Relaxed structures: Im-3m Ta(110) on Pnma Cs2S(001)

18 cells of Ta(110) on 3 of Cs2S(001), with [1-1-1] along [100]; the film is strained by −0.5% and −1.0% in the plane and +0.9% along its normal. The learned potential PET-MAD placed the film on the substrate, for up to three pairs of terminations. DFT then relaxed up to 6 Å on each side of the interface, with the rest of the substrate held and the rest of the film rigid, and the same atoms of each slab alone.

The interface (Cs48S24Ta90), relaxed in r2SCAN+rVV10:
162
Lattice="0 8.469 0 -16.0619 0 0 0 0 44.8" pbc="T T F"
Cs -14.722 0.327 6.799
Cs -9.367 0.327 6.799
Cs -4.014 0.327 6.799
S -12.048 2.082 7.721
S -6.694 2.082 7.721
S -1.34 2.082 7.721
Cs -12.044 5.472 7.661
Cs -6.69 5.472 7.661
Cs -1.336 5.472 7.661
Cs -14.723 3.072 9.51
Cs -9.369 3.072 9.51
Cs -4.015 3.072 9.51
S -14.726 6.48 9.689
S -9.373 6.48 9.689
S -4.019 6.48 9.689
Cs -12.041 0.193 10.533
Cs -6.687 0.193 10.533
Cs -1.333 0.193 10.533
Cs -12.046 4.454 12.058
Cs -6.692 4.454 12.058
Cs -1.339 4.454 12.058
S -14.723 2.183 12.722
S -9.369 2.183 12.722
S -4.016 2.183 12.722
Cs -14.723 7.213 13.123
Cs -9.369 7.213 13.123
Cs -4.016 7.213 13.123
Cs -12.046 1.256 14.64
Cs -6.692 1.256 14.64
Cs -1.339 1.256 14.64
S -12.046 6.286 15.041
S -6.692 6.286 15.041
S -1.339 6.286 15.041
Cs -14.723 4.015 15.705
Cs -9.369 4.015 15.705
Cs -4.016 4.015 15.705
Cs -14.723 8.25 17.266
Cs -9.369 8.25 17.266
Cs -4.016 8.25 17.266
S -12.046 2.051 17.929
S -6.692 2.051 17.929
S -1.339 2.051 17.929
Cs -12.046 5.49 18.33
Cs -6.692 5.49 18.33
Cs -1.339 5.49 18.33
Cs -14.723 2.979 19.847
Cs -9.369 2.979 19.847
Cs -4.016 2.979 19.847
S -14.723 6.418 20.249
S -9.369 6.418 20.249
S -4.016 6.418 20.249
Cs -12.046 0.219 20.912
Cs -6.692 0.219 20.912
Cs -1.339 0.219 20.912
Cs -6.711 4.71 22.048
Cs -12.045 4.686 22.147
Cs -1.367 4.816 22.109
S -9.512 2.199 23.026
S -14.879 2.404 23.087
S -4.065 2.449 23.087
Cs -6.693 1.68 24.948
Cs -9.559 7.898 24.988
Cs -12.236 1.786 25.177
Cs -3.5 8.234 25.212
Cs -15.42 8.288 25.2
Cs -1.52 2.881 25.271
Cs -14.395 4.848 25.354
Cs -9.146 4.377 25.51
Cs -4.816 4.889 25.458
S -1.478 5.828 27.002
S -12.29 6.974 27.012
S -6.765 7.567 27.016
Ta -8.198 1.127 28.749
Ta -13.581 0.243 28.777
Ta -5.431 0.271 28.773
Ta -0.163 1.232 28.838
Ta -2.852 2.089 28.836
Ta -10.855 2.199 28.824
Ta -13.581 3.038 28.834
Ta -5.522 3.052 28.835
Ta -0.167 4.033 28.795
Ta -2.939 4.881 28.802
Ta -10.902 5.011 28.773
Ta -13.626 5.837 28.817
Ta -5.56 5.862 28.818
Ta -8.287 6.747 28.814
Ta -0.113 6.907 28.808
Ta -2.828 7.745 28.805
Ta -10.812 7.875 28.795
Ta -8.226 3.938 28.883
Ta -1.522 0.236 31.099
Ta -9.532 0.251 31.119
Ta -12.236 1.193 31.073
Ta -4.178 1.178 31.119
Ta -14.896 2.132 31.115
Ta -6.879 2.104 31.07
Ta -9.555 3.062 31.114
Ta -1.504 3.065 31.084
Ta -12.213 4.023 31.083
Ta -4.205 3.988 31.128
Ta -14.909 4.941 31.125
Ta -6.866 4.936 31.11
Ta -9.568 5.886 31.128
Ta -1.514 5.89 31.094
Ta -12.227 6.842 31.096
Ta -4.191 6.818 31.097
Ta -14.893 7.79 31.127
Ta -6.868 7.757 31.087
Ta -13.564 0.242 33.417
Ta -5.533 0.242 33.417
Ta -8.21 1.183 33.417
Ta -0.179 1.183 33.417
Ta -10.887 2.124 33.417
Ta -2.856 2.124 33.417
Ta -13.564 3.065 33.417
Ta -5.533 3.065 33.417
Ta -8.21 4.006 33.417
Ta -0.179 4.006 33.417
Ta -10.887 4.947 33.417
Ta -2.856 4.947 33.417
Ta -13.564 5.888 33.417
Ta -5.533 5.888 33.417
Ta -8.21 6.829 33.417
Ta -0.179 6.829 33.417
Ta -10.887 7.77 33.417
Ta -2.856 7.77 33.417
Ta -9.549 0.242 35.796
Ta -1.518 0.242 35.796
Ta -12.226 1.183 35.796
Ta -4.195 1.183 35.796
Ta -14.903 2.124 35.796
Ta -6.872 2.124 35.796
Ta -9.549 3.065 35.796
Ta -1.518 3.065 35.796
Ta -12.226 4.006 35.796
Ta -4.195 4.006 35.796
Ta -14.903 4.947 35.796
Ta -6.872 4.947 35.796
Ta -9.549 5.888 35.796
Ta -1.518 5.888 35.796
Ta -12.226 6.829 35.796
Ta -4.195 6.829 35.796
Ta -14.903 7.77 35.796
Ta -6.872 7.77 35.796
Ta -13.565 0.239 38.022
Ta -5.534 0.239 38.022
Ta -8.211 1.18 38.022
Ta -0.18 1.18 38.022
Ta -10.888 2.121 38.022
Ta -2.857 2.121 38.022
Ta -13.565 3.062 38.022
Ta -5.534 3.062 38.022
Ta -8.211 4.003 38.022
Ta -0.18 4.003 38.022
Ta -10.888 4.944 38.022
Ta -2.857 4.944 38.022
Ta -13.565 5.885 38.022
Ta -5.534 5.885 38.022
Ta -8.211 6.826 38.022
Ta -0.18 6.826 38.022
Ta -10.888 7.767 38.022
Ta -2.857 7.767 38.022

The strained slab of Im-3m Ta(110) alone (Ta90), relaxed in r2SCAN+rVV10:
90
Lattice="0 8.469 0 -16.0619 0 0 0 0 22.4" pbc="T T F"
Ta -13.606 0.249 6.617
Ta -5.575 0.249 6.617
Ta -8.252 1.19 6.617
Ta -0.221 1.19 6.617
Ta -10.929 2.131 6.617
Ta -2.898 2.131 6.618
Ta -13.606 3.072 6.618
Ta -5.575 3.072 6.617
Ta -8.252 4.013 6.618
Ta -0.221 4.013 6.617
Ta -10.929 4.954 6.618
Ta -2.898 4.954 6.618
Ta -13.606 5.895 6.617
Ta -5.575 5.896 6.618
Ta -8.252 6.837 6.617
Ta -0.221 6.836 6.618
Ta -10.929 7.777 6.617
Ta -2.898 7.777 6.618
Ta -9.591 0.249 8.881
Ta -1.56 0.249 8.881
Ta -12.268 1.19 8.881
Ta -4.237 1.19 8.881
Ta -14.945 2.131 8.881
Ta -6.914 2.131 8.881
Ta -9.591 3.072 8.881
Ta -1.56 3.072 8.881
Ta -12.268 4.013 8.881
Ta -4.237 4.013 8.881
Ta -14.945 4.954 8.881
Ta -6.914 4.954 8.881
Ta -9.591 5.895 8.881
Ta -1.56 5.895 8.881
Ta -12.268 6.836 8.881
Ta -4.237 6.836 8.881
Ta -14.944 7.777 8.881
Ta -6.914 7.777 8.881
Ta -13.606 0.249 11.202
Ta -5.575 0.249 11.202
Ta -8.252 1.19 11.202
Ta -0.221 1.19 11.202
Ta -10.929 2.131 11.202
Ta -2.898 2.131 11.202
Ta -13.606 3.072 11.202
Ta -5.575 3.072 11.202
Ta -8.252 4.013 11.202
Ta -0.221 4.013 11.202
Ta -10.929 4.954 11.202
Ta -2.898 4.954 11.202
Ta -13.606 5.895 11.202
Ta -5.575 5.895 11.202
Ta -8.252 6.836 11.202
Ta -0.221 6.836 11.202
Ta -10.929 7.777 11.202
Ta -2.898 7.777 11.202
Ta -9.591 0.25 13.581
Ta -1.56 0.25 13.581
Ta -12.268 1.191 13.581
Ta -4.237 1.191 13.581
Ta -14.945 2.132 13.581
Ta -6.914 2.132 13.581
Ta -9.591 3.073 13.581
Ta -1.56 3.073 13.581
Ta -12.268 4.014 13.581
Ta -4.237 4.014 13.581
Ta -14.945 4.955 13.581
Ta -6.914 4.955 13.581
Ta -9.591 5.896 13.581
Ta -1.56 5.896 13.581
Ta -12.268 6.837 13.581
Ta -4.237 6.837 13.581
Ta -14.945 7.778 13.581
Ta -6.914 7.778 13.581
Ta -13.607 0.247 15.807
Ta -5.576 0.247 15.807
Ta -8.253 1.188 15.807
Ta -0.222 1.188 15.807
Ta -10.93 2.129 15.807
Ta -2.899 2.129 15.807
Ta -13.607 3.07 15.807
Ta -5.576 3.07 15.807
Ta -8.253 4.011 15.807
Ta -0.222 4.011 15.807
Ta -10.93 4.952 15.807
Ta -2.899 4.952 15.807
Ta -13.607 5.893 15.807
Ta -5.576 5.893 15.807
Ta -8.253 6.834 15.807
Ta -0.222 6.834 15.807
Ta -10.93 7.775 15.807
Ta -2.899 7.775 15.807
